Relaxed structures from a DFT study of an adlayer of CN on Pt(111)

They can include metastable forms and reference structures, such as a clean host or a free molecule. Learned potentials proposed many of the starting structures, and made any amorphous part.

A slab (C12N12Pt76), relaxed in rev-vdW-DF2 with the first 38 atoms held:
100
Lattice="12.1874 0 0 -6.0937 10.5546 0 0 0 22.5" pbc="T T F"
Pt 0 0 6
Pt 4.811 0.555 6
Pt 9.622 1.111 6
Pt 2.245 1.667 6
Pt 7.056 2.222 6
Pt -0.321 2.777 6
Pt 4.49 3.333 6
Pt 9.301 3.889 6
Pt 1.924 4.444 6
Pt 6.735 5 6
Pt -0.641 5.555 6
Pt 4.169 6.111 6
Pt -3.207 6.666 6
Pt 1.604 7.222 6
Pt 6.414 7.777 6
Pt -0.962 8.333 6
Pt 3.849 8.888 6
Pt -3.528 9.444 6
Pt 1.283 9.999 6
Pt 3.207 0.37 8.283
Pt 8.018 0.926 8.283
Pt 0.641 1.481 8.283
Pt 5.452 2.037 8.283
Pt 10.263 2.592 8.283
Pt 2.886 3.148 8.283
Pt 7.697 3.703 8.283
Pt 0.321 4.259 8.283
Pt 5.132 4.814 8.283
Pt -2.245 5.37 8.283
Pt 2.566 5.925 8.283
Pt 7.377 6.481 8.283
Pt 0 7.036 8.283
Pt 4.811 7.592 8.283
Pt -2.566 8.147 8.283
Pt 2.245 8.703 8.283
Pt -5.132 9.258 8.283
Pt -0.321 9.814 8.283
Pt 4.49 10.369 8.283
Pt 1.611 0.198 10.506
Pt 11.209 1.289 10.507
Pt 1.302 2.986 10.528
Pt -4.15 7.93 10.531
Pt 5.465 9.057 10.507
Pt 2.854 10.184 10.53
Pt 6.395 0.761 10.629
Pt 3.862 1.874 10.622
Pt 8.638 2.402 10.62
Pt -1.285 4.042 10.558
Pt 3.56 4.635 10.627
Pt 8.337 5.155 10.63
Pt 1.006 5.768 10.552
Pt 5.793 6.274 10.621
Pt -1.593 6.796 10.555
Pt 3.235 7.415 10.56
Pt 0.594 8.536 10.552
Pt -1.943 9.646 10.559
Pt 6.099 3.518 10.661
Pt -6.091 10.55 12.726
Pt 9.54 1.197 12.835
Pt 2.365 1.691 12.832
Pt -0.37 2.795 12.783
Pt -0.627 5.548 12.843
Pt 1.604 7.229 12.839
Pt 6.383 7.655 12.835
Pt -0.967 8.322 12.844
Pt 3.858 8.831 12.783
Pt -3.477 9.475 12.78
Pt 2.018 4.454 12.854
Pt -3.235 6.577 12.862
Pt 1.22 10.072 12.862
Pt 4.823 0.558 13.024
Pt 9.293 3.893 13.018
Pt 4.169 6.092 13.014
Pt 7.029 2.237 13.065
Pt 4.521 3.344 13.062
Pt 6.738 4.963 13.062
C 0.604 1.874 14.225
C -4.756 9.088 14.223
C 4.154 10.129 14.228
C 0.427 5.085 14.417
C -1.886 7.64 14.422
C 1.478 8.369 14.414
C 4.546 0.181 14.892
C 9.774 3.831 14.883
C 3.992 6.536 14.88
C 7.189 2.012 14.969
C 4.256 3.333 14.968
C 6.867 5.211 14.966
N 10.175 0.433 15.06
N 1.382 1.519 15.064
N 6.724 8.585 15.05
N 1.251 4.751 15.209
N -2.588 7.092 15.212
N 1.358 9.255 15.201
N -1.991 3.797 15.975
N 3.817 6.917 15.974
N -1.776 10.395 15.989
N 7.313 1.844 16.121
N 4.055 3.322 16.121
N 6.963 5.398 16.118

A slab (C12N12Pt76), relaxed in rev-vdW-DF2 with the first 38 atoms held:
100
Lattice="12.1874 0 0 -6.0937 10.5546 0 0 0 22.5" pbc="T T F"
Pt 0 0 6
Pt 4.811 0.555 6
Pt 9.622 1.111 6
Pt 2.245 1.667 6
Pt 7.056 2.222 6
Pt -0.321 2.777 6
Pt 4.49 3.333 6
Pt 9.301 3.889 6
Pt 1.924 4.444 6
Pt 6.735 5 6
Pt -0.641 5.555 6
Pt 4.169 6.111 6
Pt -3.207 6.666 6
Pt 1.604 7.222 6
Pt 6.414 7.777 6
Pt -0.962 8.333 6
Pt 3.849 8.888 6
Pt -3.528 9.444 6
Pt 1.283 9.999 6
Pt 3.207 0.37 8.283
Pt 8.018 0.926 8.283
Pt 0.641 1.481 8.283
Pt 5.452 2.037 8.283
Pt 10.263 2.592 8.283
Pt 2.886 3.148 8.283
Pt 7.697 3.703 8.283
Pt 0.321 4.259 8.283
Pt 5.132 4.814 8.283
Pt -2.245 5.37 8.283
Pt 2.566 5.925 8.283
Pt 7.377 6.481 8.283
Pt 0 7.036 8.283
Pt 4.811 7.592 8.283
Pt -2.566 8.147 8.283
Pt 2.245 8.703 8.283
Pt -5.132 9.258 8.283
Pt -0.321 9.814 8.283
Pt 4.49 10.369 8.283
Pt 1.302 2.947 10.533
Pt -1.288 4.068 10.516
Pt 3.534 4.634 10.509
Pt 8.314 5.205 10.53
Pt 0.958 5.749 10.504
Pt 3.219 7.448 10.525
Pt 0.65 8.534 10.542
Pt 1.623 0.178 10.641
Pt 6.46 0.726 10.62
Pt 11.256 1.308 10.609
Pt 3.869 1.794 10.553
Pt 8.663 2.442 10.575
Pt 6.057 3.503 10.562
Pt 5.778 6.326 10.574
Pt -1.614 6.863 10.551
Pt -4.17 7.98 10.639
Pt 5.468 9.104 10.643
Pt -1.912 9.611 10.616
Pt 2.922 10.233 10.562
Pt 4.481 3.337 12.817
Pt 9.258 3.891 12.822
Pt 1.905 4.444 12.763
Pt 6.671 5.066 12.84
Pt -0.661 5.572 12.785
Pt 4.203 6.158 12.812
Pt 1.568 7.244 12.794
Pt 9.624 1.167 12.929
Pt 2.208 1.569 12.872
Pt 7.016 2.23 12.906
Pt -0.327 2.761 12.855
Pt -3.278 6.765 12.873
Pt -0.969 8.326 12.92
Pt 3.927 8.937 12.875
Pt 1.288 10.045 12.899
Pt -0.002 0.015 13.045
Pt 4.835 0.513 12.957
Pt 6.399 7.806 13.027
Pt -3.524 9.447 13.051
C 2.572 6.003 14.171
C 3.326 2.876 14.329
C -2.863 5.12 14.339
C 2.29 9.366 14.425
C 6.753 3.376 14.459
C -0.133 3.801 14.492
C 5.253 0.6 14.845
C 9.405 1.61 14.802
C -0.503 7.908 14.751
C 6.128 7.5 14.907
C -0.035 0.226 14.955
C -3.399 9.357 14.968
N 2.601 2.36 15.129
N -2.986 6.03 15.107
N 3.158 8.985 15.152
N 6.553 4.221 15.271
N 2.696 5.858 15.353
N -0.091 4.427 15.493
N -0.124 7.648 15.83
N 9.204 1.967 15.9
N 5.613 0.699 15.955
N 5.904 7.268 16.033
N -0.064 0.404 16.112
N -3.296 9.278 16.132

A slab (C12N12Pt76), relaxed in rev-vdW-DF2 with the first 38 atoms held:
100
Lattice="12.1874 0 0 -6.0937 10.5546 0 0 0 22.5" pbc="T T F"
Pt 0 0 6
Pt 4.811 0.555 6
Pt 9.622 1.111 6
Pt 2.245 1.667 6
Pt 7.056 2.222 6
Pt -0.321 2.777 6
Pt 4.49 3.333 6
Pt 9.301 3.889 6
Pt 1.924 4.444 6
Pt 6.735 5 6
Pt -0.641 5.555 6
Pt 4.169 6.111 6
Pt -3.207 6.666 6
Pt 1.604 7.222 6
Pt 6.414 7.777 6
Pt -0.962 8.333 6
Pt 3.849 8.888 6
Pt -3.528 9.444 6
Pt 1.283 9.999 6
Pt 3.207 0.37 8.283
Pt 8.018 0.926 8.283
Pt 0.641 1.481 8.283
Pt 5.452 2.037 8.283
Pt 10.263 2.592 8.283
Pt 2.886 3.148 8.283
Pt 7.697 3.703 8.283
Pt 0.321 4.259 8.283
Pt 5.132 4.814 8.283
Pt -2.245 5.37 8.283
Pt 2.566 5.925 8.283
Pt 7.377 6.481 8.283
Pt 0 7.036 8.283
Pt 4.811 7.592 8.283
Pt -2.566 8.147 8.283
Pt 2.245 8.703 8.283
Pt -5.132 9.258 8.283
Pt -0.321 9.814 8.283
Pt 4.49 10.369 8.283
Pt 1.614 0.19 10.507
Pt 11.213 1.28 10.507
Pt 1.305 2.971 10.533
Pt 0.993 5.745 10.534
Pt -4.15 7.922 10.533
Pt 5.466 9.05 10.512
Pt 2.855 10.174 10.53
Pt 6.398 0.746 10.622
Pt 3.867 1.864 10.617
Pt 8.642 2.387 10.622
Pt -1.287 4.03 10.563
Pt 3.558 4.625 10.621
Pt 8.338 5.143 10.631
Pt 5.796 6.265 10.617
Pt -1.597 6.783 10.556
Pt 3.233 7.408 10.57
Pt 0.59 8.522 10.553
Pt -1.943 9.635 10.557
Pt 6.103 3.506 10.658
Pt 6.101 10.533 12.727
Pt 9.557 1.155 12.84
Pt 2.382 1.675 12.833
Pt -0.362 2.778 12.784
Pt -0.622 5.531 12.848
Pt 1.62 7.198 12.816
Pt 6.388 7.642 12.836
Pt -0.971 8.286 12.845
Pt 3.856 8.819 12.81
Pt -3.474 9.459 12.78
Pt 2.039 4.441 12.854
Pt -3.237 6.546 12.866
Pt 1.245 9.986 12.873
Pt 4.843 0.526 13.009
Pt 7.046 2.194 13.045
Pt 9.301 3.858 13.016
Pt 4.182 6.077 12.997
Pt 4.54 3.32 13.055
Pt 6.746 4.938 13.06
C 0.615 1.843 14.216
C -4.744 9.065 14.229
C 4.131 10.085 14.281
C 0.456 5.083 14.407
C -1.894 7.599 14.418
C 1.314 8.867 14.479
C 4.561 0.137 14.876
C 7.215 1.881 14.94
C 9.787 3.783 14.879
C 4.062 6.504 14.871
C 4.286 3.286 14.961
C 6.89 5.139 14.968
N 10.185 0.383 15.118
N 1.397 1.494 15.054
N 6.745 8.568 15.065
N 1.31 4.733 15.162
N -2.593 7.057 15.215
N 1.284 8.146 15.418
N -1.975 3.738 15.969
N 3.983 6.848 15.988
N -1.746 10.336 15.972
N 7.346 1.612 16.071
N 4.093 3.254 16.116
N 7.004 5.283 16.124

A slab (C14N14Pt76), relaxed in rev-vdW-DF2 with the first 38 atoms held:
104
Lattice="12.1874 0 0 -6.0937 10.5546 0 0 0 22.5" pbc="T T F"
Pt 0 0 6
Pt 4.811 0.555 6
Pt 9.622 1.111 6
Pt 2.245 1.667 6
Pt 7.056 2.222 6
Pt -0.321 2.777 6
Pt 4.49 3.333 6
Pt 9.301 3.889 6
Pt 1.924 4.444 6
Pt 6.735 5 6
Pt -0.641 5.555 6
Pt 4.169 6.111 6
Pt -3.207 6.666 6
Pt 1.604 7.222 6
Pt 6.414 7.777 6
Pt -0.962 8.333 6
Pt 3.849 8.888 6
Pt -3.528 9.444 6
Pt 1.283 9.999 6
Pt 3.207 0.37 8.283
Pt 8.018 0.926 8.283
Pt 0.641 1.481 8.283
Pt 5.452 2.037 8.283
Pt 10.263 2.592 8.283
Pt 2.886 3.148 8.283
Pt 7.697 3.703 8.283
Pt 0.321 4.259 8.283
Pt 5.132 4.814 8.283
Pt -2.245 5.37 8.283
Pt 2.566 5.925 8.283
Pt 7.377 6.481 8.283
Pt 0 7.036 8.283
Pt 4.811 7.592 8.283
Pt -2.566 8.147 8.283
Pt 2.245 8.703 8.283
Pt -5.132 9.258 8.283
Pt -0.321 9.814 8.283
Pt 4.49 10.369 8.283
Pt 11.222 1.304 10.548
Pt 1.292 2.967 10.539
Pt 2.886 10.192 10.538
Pt 1.598 0.189 10.551
Pt 6.426 0.752 10.596
Pt 3.859 1.845 10.551
Pt 8.656 2.427 10.609
Pt 6.112 3.509 10.633
Pt -1.298 4.076 10.562
Pt 3.55 4.625 10.555
Pt 8.331 5.183 10.623
Pt 0.98 5.736 10.558
Pt 5.785 6.275 10.603
Pt -1.625 6.856 10.566
Pt 3.223 7.413 10.564
Pt -4.188 7.944 10.57
Pt 0.646 8.508 10.555
Pt 5.439 9.063 10.553
Pt -1.909 9.627 10.56
Pt 9.55 1.263 12.815
Pt -0.709 5.572 12.832
Pt -3.485 9.405 12.826
Pt 1.206 10.142 12.811
Pt -6.051 10.517 12.844
Pt 4.795 0.584 12.92
Pt 2.22 1.633 12.875
Pt -0.346 2.79 12.866
Pt 4.638 3.356 12.854
Pt 1.882 4.43 12.868
Pt 4.194 6.079 12.905
Pt 1.6 7.157 12.874
Pt 6.428 7.747 12.942
Pt -0.953 8.348 12.894
Pt 3.881 8.842 12.861
Pt 9.301 3.963 13.008
Pt 6.771 5.034 13.035
Pt -3.207 6.703 12.978
Pt 7.076 2.286 13.066
C 2.196 8.661 14.125
C 4.514 10.399 14.125
C 2.877 3.126 14.154
C 1.673 0.111 14.285
C 0.857 5.716 14.288
C 4.667 0.623 14.841
C -0.062 2.668 14.776
C 3.86 6.155 14.809
C 6.157 8.05 14.834
C -0.769 8.319 14.812
C 9.559 4.05 14.915
C -3.26 6.988 14.884
N 10.139 0.56 14.984
C 7.277 2.009 14.957
N 3.721 3.273 15.016
C 6.612 4.961 14.954
N 1.743 9.389 14.986
N 0.663 5.631 15.467
N -4.359 10.53 15.474
N 0.25 2.553 15.9
N 3.538 6.254 15.932
N 5.884 8.352 15.933
N 4.522 0.675 16.005
N -3.328 7.228 16.03
N -0.566 8.27 15.968
N 7.445 1.792 16.096
N 9.758 4.147 16.065
N 6.485 4.896 16.116

A slab (C14N14Pt76), relaxed in rev-vdW-DF2 with the first 38 atoms held:
104
Lattice="12.1874 0 0 -6.0937 10.5546 0 0 0 22.5" pbc="T T F"
Pt 0 0 6
Pt 4.811 0.555 6
Pt 9.622 1.111 6
Pt 2.245 1.667 6
Pt 7.056 2.222 6
Pt -0.321 2.777 6
Pt 4.49 3.333 6
Pt 9.301 3.889 6
Pt 1.924 4.444 6
Pt 6.735 5 6
Pt -0.641 5.555 6
Pt 4.169 6.111 6
Pt -3.207 6.666 6
Pt 1.604 7.222 6
Pt 6.414 7.777 6
Pt -0.962 8.333 6
Pt 3.849 8.888 6
Pt -3.528 9.444 6
Pt 1.283 9.999 6
Pt 3.207 0.37 8.283
Pt 8.018 0.926 8.283
Pt 0.641 1.481 8.283
Pt 5.452 2.037 8.283
Pt 10.263 2.592 8.283
Pt 2.886 3.148 8.283
Pt 7.697 3.703 8.283
Pt 0.321 4.259 8.283
Pt 5.132 4.814 8.283
Pt -2.245 5.37 8.283
Pt 2.566 5.925 8.283
Pt 7.377 6.481 8.283
Pt 0 7.036 8.283
Pt 4.811 7.592 8.283
Pt -2.566 8.147 8.283
Pt 2.245 8.703 8.283
Pt -5.132 9.258 8.283
Pt -0.321 9.814 8.283
Pt 4.49 10.369 8.283
Pt 6.42 0.755 10.52
Pt 8.69 2.396 10.527
Pt 6.07 3.558 10.53
Pt 8.345 5.17 10.532
Pt -1.589 6.815 10.539
Pt -4.167 7.963 10.53
Pt -1.936 9.633 10.542
Pt 1.621 0.179 10.582
Pt 11.245 1.286 10.594
Pt 3.847 1.863 10.583
Pt 1.3 2.956 10.619
Pt -1.245 4.048 10.604
Pt 3.512 4.633 10.62
Pt 0.969 5.717 10.621
Pt 5.762 6.305 10.588
Pt 3.195 7.391 10.607
Pt 0.639 8.498 10.553
Pt 5.446 9.056 10.573
Pt 2.883 10.165 10.593
Pt 7.043 2.222 12.742
Pt -0.09 0.155 12.825
Pt 4.816 0.633 12.83
Pt 9.489 3.888 12.815
Pt -3.136 6.623 12.789
Pt -0.91 8.326 12.806
Pt 1.325 10.014 12.848
Pt 9.594 1.139 12.928
Pt 2.273 1.693 12.943
Pt 6.679 4.996 12.859
Pt 6.391 7.787 12.872
Pt 3.836 8.909 12.941
Pt -3.463 9.464 12.902
Pt -0.244 2.821 13.036
Pt 4.47 3.361 12.959
Pt 1.944 4.475 13.028
Pt -0.579 5.58 12.985
Pt 4.131 6.139 12.968
Pt 1.604 7.252 12.967
C 7.687 3.625 14.078
C -5.168 9.319 14.108
C 7.448 6.482 14.219
C 5.887 0.187 14.398
C -2.252 8.626 14.375
C 9.356 1.215 14.835
C 2.533 1.351 14.829
C 4.932 3.178 14.829
C -0.284 2.639 14.949
N 8.546 3.767 14.932
C -1.054 5.626 14.854
C 4.416 6.145 14.875
C 1.361 7.454 14.87
C 3.931 8.993 14.861
C 1.997 4.452 14.954
N -5.625 9.982 15.02
N 0.603 10.407 15.205
N 7.567 6.54 15.409
N -2.223 8.548 15.56
N 2.76 1.061 15.942
N 5.359 3.017 15.909
N 9.142 1.296 15.988
N -1.421 5.656 15.966
N 4.672 6.146 16.02
N 1.167 7.589 16.017
N 4.014 9.054 16.032
N -0.305 2.488 16.112
N 2.043 4.431 16.124

A slab (C14N14Pt76), relaxed in rev-vdW-DF2 with the first 38 atoms held:
104
Lattice="12.1874 0 0 -6.0937 10.5546 0 0 0 22.5" pbc="T T F"
Pt 0 0 6
Pt 4.811 0.555 6
Pt 9.622 1.111 6
Pt 2.245 1.667 6
Pt 7.056 2.222 6
Pt -0.321 2.777 6
Pt 4.49 3.333 6
Pt 9.301 3.889 6
Pt 1.924 4.444 6
Pt 6.735 5 6
Pt -0.641 5.555 6
Pt 4.169 6.111 6
Pt -3.207 6.666 6
Pt 1.604 7.222 6
Pt 6.414 7.777 6
Pt -0.962 8.333 6
Pt 3.849 8.888 6
Pt -3.528 9.444 6
Pt 1.283 9.999 6
Pt 3.207 0.37 8.283
Pt 8.018 0.926 8.283
Pt 0.641 1.481 8.283
Pt 5.452 2.037 8.283
Pt 10.263 2.592 8.283
Pt 2.886 3.148 8.283
Pt 7.697 3.703 8.283
Pt 0.321 4.259 8.283
Pt 5.132 4.814 8.283
Pt -2.245 5.37 8.283
Pt 2.566 5.925 8.283
Pt 7.377 6.481 8.283
Pt 0 7.036 8.283
Pt 4.811 7.592 8.283
Pt -2.566 8.147 8.283
Pt 2.245 8.703 8.283
Pt -5.132 9.258 8.283
Pt -0.321 9.814 8.283
Pt 4.49 10.369 8.283
Pt 1.614 0.174 10.537
Pt 11.205 1.291 10.534
Pt 3.854 1.845 10.537
Pt 8.645 2.428 10.521
Pt 1.275 2.976 10.516
Pt 3.541 4.65 10.544
Pt 2.882 10.158 10.537
Pt 6.411 0.731 10.555
Pt 6.086 3.522 10.558
Pt -1.269 4.091 10.593
Pt 8.364 5.206 10.579
Pt 0.972 5.77 10.587
Pt 5.783 6.329 10.571
Pt -1.586 6.855 10.63
Pt 3.223 7.418 10.606
Pt -4.141 7.963 10.616
Pt 0.639 8.513 10.617
Pt 5.483 9.077 10.596
Pt -1.917 9.608 10.6
Pt 9.615 1.142 12.773
Pt 2.231 1.629 12.766
Pt -0.369 2.846 12.83
Pt 1.882 4.486 12.82
Pt 6.745 5.092 12.824
Pt 1.21 9.863 12.833
Pt 6.06 10.525 12.844
Pt 4.802 0.548 12.882
Pt 7.04 2.297 12.853
Pt 4.494 3.364 12.881
Pt 9.304 3.926 12.923
Pt 4.155 6.141 12.931
Pt 3.841 8.898 12.93
Pt -0.644 5.574 12.988
Pt -3.213 6.675 12.991
Pt 1.602 7.195 13.005
Pt 6.41 7.798 12.979
Pt -1.006 8.311 13.018
Pt -3.542 9.447 12.958
C 8.029 0.965 14.091
C 2.814 3.137 14.187
C 6.117 3.59 14.272
C -0.061 1.157 14.381
C 4.9 0.834 14.791
C 9.289 3.454 14.798
C 4.101 5.873 14.839
C 3.974 9.364 14.802
C -3.767 9.883 14.825
N 7.669 0.162 14.937
C -0.347 5.25 14.866
C -3.269 6.431 14.902
C 1.688 7.393 14.917
C 6.363 7.739 14.902
C -1.042 8.409 14.939
N -0.151 2.098 15.11
N 2.631 3.068 15.371
N 6.282 3.892 15.421
N 4.999 1.108 15.927
N 9.229 3.018 15.885
N 4.106 9.767 15.898
N -3.99 10.243 15.919
N -0.106 5.018 15.99
N 4.041 5.616 15.983
N -3.305 6.219 16.055
N 1.764 7.574 16.074
N 6.32 7.71 16.074
N -1.094 8.481 16.108

A slab (C19N19Pt76), relaxed in rev-vdW-DF2 with the first 38 atoms held:
114
Lattice="12.1874 0 0 -6.0937 10.5546 0 0 0 22.5" pbc="T T F"
Pt 0 0 6
Pt 4.811 0.555 6
Pt 9.622 1.111 6
Pt 2.245 1.667 6
Pt 7.056 2.222 6
Pt -0.321 2.777 6
Pt 4.49 3.333 6
Pt 9.301 3.889 6
Pt 1.924 4.444 6
Pt 6.735 5 6
Pt -0.641 5.555 6
Pt 4.169 6.111 6
Pt -3.207 6.666 6
Pt 1.604 7.222 6
Pt 6.414 7.777 6
Pt -0.962 8.333 6
Pt 3.849 8.888 6
Pt -3.528 9.444 6
Pt 1.283 9.999 6
Pt 3.207 0.37 8.283
Pt 8.018 0.926 8.283
Pt 0.641 1.481 8.283
Pt 5.452 2.037 8.283
Pt 10.263 2.592 8.283
Pt 2.886 3.148 8.283
Pt 7.697 3.703 8.283
Pt 0.321 4.259 8.283
Pt 5.132 4.814 8.283
Pt -2.245 5.37 8.283
Pt 2.566 5.925 8.283
Pt 7.377 6.481 8.283
Pt 0 7.036 8.283
Pt 4.811 7.592 8.283
Pt -2.566 8.147 8.283
Pt 2.245 8.703 8.283
Pt -5.132 9.258 8.283
Pt -0.321 9.814 8.283
Pt 4.49 10.369 8.283
Pt 1.605 0.183 10.573
Pt 6.416 0.739 10.573
Pt 11.227 1.295 10.573
Pt 3.85 1.85 10.573
Pt 8.661 2.406 10.573
Pt 1.285 2.961 10.573
Pt 6.095 3.517 10.573
Pt -1.281 4.072 10.573
Pt 3.53 4.628 10.573
Pt 8.34 5.183 10.573
Pt 0.964 5.739 10.573
Pt 5.774 6.294 10.573
Pt -1.602 6.849 10.573
Pt 3.209 7.405 10.573
Pt -4.168 7.96 10.573
Pt 0.643 8.516 10.573
Pt 5.454 9.072 10.573
Pt -1.923 9.627 10.573
Pt 2.888 10.183 10.573
Pt 4.811 0.553 12.903
Pt 9.622 1.109 12.904
Pt 2.245 1.664 12.904
Pt 7.056 2.219 12.904
Pt -0.321 2.775 12.905
Pt 4.49 3.331 12.904
Pt 9.301 3.886 12.904
Pt 1.925 4.442 12.904
Pt 6.736 4.997 12.903
Pt -0.641 5.553 12.904
Pt 4.17 6.108 12.904
Pt -3.207 6.664 12.904
Pt 1.604 7.219 12.903
Pt 6.416 7.775 12.904
Pt -0.962 8.33 12.903
Pt 3.849 8.885 12.903
Pt -3.528 9.441 12.904
Pt 1.284 9.997 12.904
Pt -6.093 10.553 12.904
C 4.814 0.554 14.822
C 9.625 1.108 14.823
C 2.248 1.665 14.823
C 7.059 2.219 14.823
C -0.318 2.775 14.824
C 4.493 3.331 14.822
C 9.304 3.886 14.823
C 1.927 4.442 14.822
C 6.738 4.996 14.822
C -0.639 5.552 14.823
C 4.172 6.108 14.823
C -3.205 6.664 14.823
C 1.606 7.219 14.822
C 6.417 7.775 14.823
C -0.96 8.33 14.822
C 3.851 8.885 14.822
C -3.526 9.442 14.823
C 1.286 9.996 14.822
C -6.091 10.553 14.823
N 4.816 0.553 16.001
N 9.626 1.107 16.002
N 2.251 1.664 16.002
N 7.061 2.218 16.002
N -0.317 2.776 16.003
N 4.496 3.331 16.001
N 9.305 3.885 16.002
N 1.928 4.443 16.001
N 6.74 4.996 16.001
N -0.639 5.552 16.002
N 4.173 6.107 16.002
N -3.204 6.664 16.002
N 1.606 7.218 16.001
N 6.417 7.775 16.002
N -0.959 8.33 16.001
N 3.854 8.885 16.001
N -3.525 9.443 16.002
N 1.287 9.995 16.002
N -6.09 10.552 16.002

A slab (C19N19Pt76), relaxed in rev-vdW-DF2 with the first 38 atoms held:
114
Lattice="12.1874 0 0 -6.0937 10.5546 0 0 0 22.5" pbc="T T F"
Pt 0 0 6
Pt 4.811 0.555 6
Pt 9.622 1.111 6
Pt 2.245 1.667 6
Pt 7.056 2.222 6
Pt -0.321 2.777 6
Pt 4.49 3.333 6
Pt 9.301 3.889 6
Pt 1.924 4.444 6
Pt 6.735 5 6
Pt -0.641 5.555 6
Pt 4.169 6.111 6
Pt -3.207 6.666 6
Pt 1.604 7.222 6
Pt 6.414 7.777 6
Pt -0.962 8.333 6
Pt 3.849 8.888 6
Pt -3.528 9.444 6
Pt 1.283 9.999 6
Pt 3.207 0.37 8.283
Pt 8.018 0.926 8.283
Pt 0.641 1.481 8.283
Pt 5.452 2.037 8.283
Pt 10.263 2.592 8.283
Pt 2.886 3.148 8.283
Pt 7.697 3.703 8.283
Pt 0.321 4.259 8.283
Pt 5.132 4.814 8.283
Pt -2.245 5.37 8.283
Pt 2.566 5.925 8.283
Pt 7.377 6.481 8.283
Pt 0 7.036 8.283
Pt 4.811 7.592 8.283
Pt -2.566 8.147 8.283
Pt 2.245 8.703 8.283
Pt -5.132 9.258 8.283
Pt -0.321 9.814 8.283
Pt 4.49 10.369 8.283
Pt 1.603 0.181 10.572
Pt 6.416 0.738 10.573
Pt 11.226 1.294 10.574
Pt 3.849 1.848 10.573
Pt 8.662 2.405 10.572
Pt 1.282 2.96 10.572
Pt 6.096 3.516 10.573
Pt -1.282 4.072 10.574
Pt 3.528 4.628 10.573
Pt 8.342 5.183 10.572
Pt 0.961 5.74 10.572
Pt 5.774 6.295 10.572
Pt -1.603 6.849 10.574
Pt 3.206 7.407 10.572
Pt -4.169 7.96 10.574
Pt 0.642 8.516 10.574
Pt 5.452 9.071 10.574
Pt -1.925 9.624 10.572
Pt 2.887 10.183 10.574
Pt 4.811 0.549 12.901
Pt 9.621 1.108 12.906
Pt 2.239 1.662 12.9
Pt 7.057 2.216 12.902
Pt -0.324 2.774 12.907
Pt 4.488 3.329 12.868
Pt 9.297 3.885 12.906
Pt 1.918 4.441 12.9
Pt 6.735 5 12.901
Pt -0.646 5.552 12.906
Pt 4.168 6.111 12.9
Pt -3.208 6.665 12.905
Pt 1.601 7.217 12.905
Pt 6.412 7.774 12.907
Pt -0.964 8.327 12.906
Pt 3.845 8.886 12.906
Pt -3.53 9.441 12.905
Pt 1.281 9.995 12.907
Pt 6.09 10.55 12.906
C 4.811 0.551 14.819
C 9.621 1.108 14.825
C 2.244 1.663 14.819
C 7.057 2.218 14.82
C -0.322 2.774 14.826
N 4.491 3.329 14.809
C 9.297 3.886 14.825
C 1.922 4.439 14.819
C 6.734 4.997 14.82
C -0.645 5.55 14.825
C 4.167 6.107 14.819
C -3.21 6.664 14.824
C 1.602 7.215 14.825
C 6.412 7.774 14.826
C -0.963 8.328 14.825
C 3.846 8.884 14.825
C -3.529 9.442 14.825
C 1.282 9.995 14.826
C 6.092 10.55 14.825
N 4.809 0.565 15.998
N 9.621 1.107 16.004
N 2.258 1.67 15.997
N 7.043 2.225 15.998
N -0.32 2.773 16.005
C 4.5 3.328 16.003
N 9.296 3.886 16.004
N 1.935 4.433 15.997
N 6.72 4.987 15.998
N -0.646 5.549 16.004
N 4.167 6.09 15.997
N -3.212 6.665 16.003
N 1.602 7.213 16.004
N 6.41 7.772 16.005
N -0.963 8.328 16.004
N 3.846 8.883 16.004
N -3.529 9.443 16.004
N 1.281 9.996 16.005
N 6.093 10.55 16.004
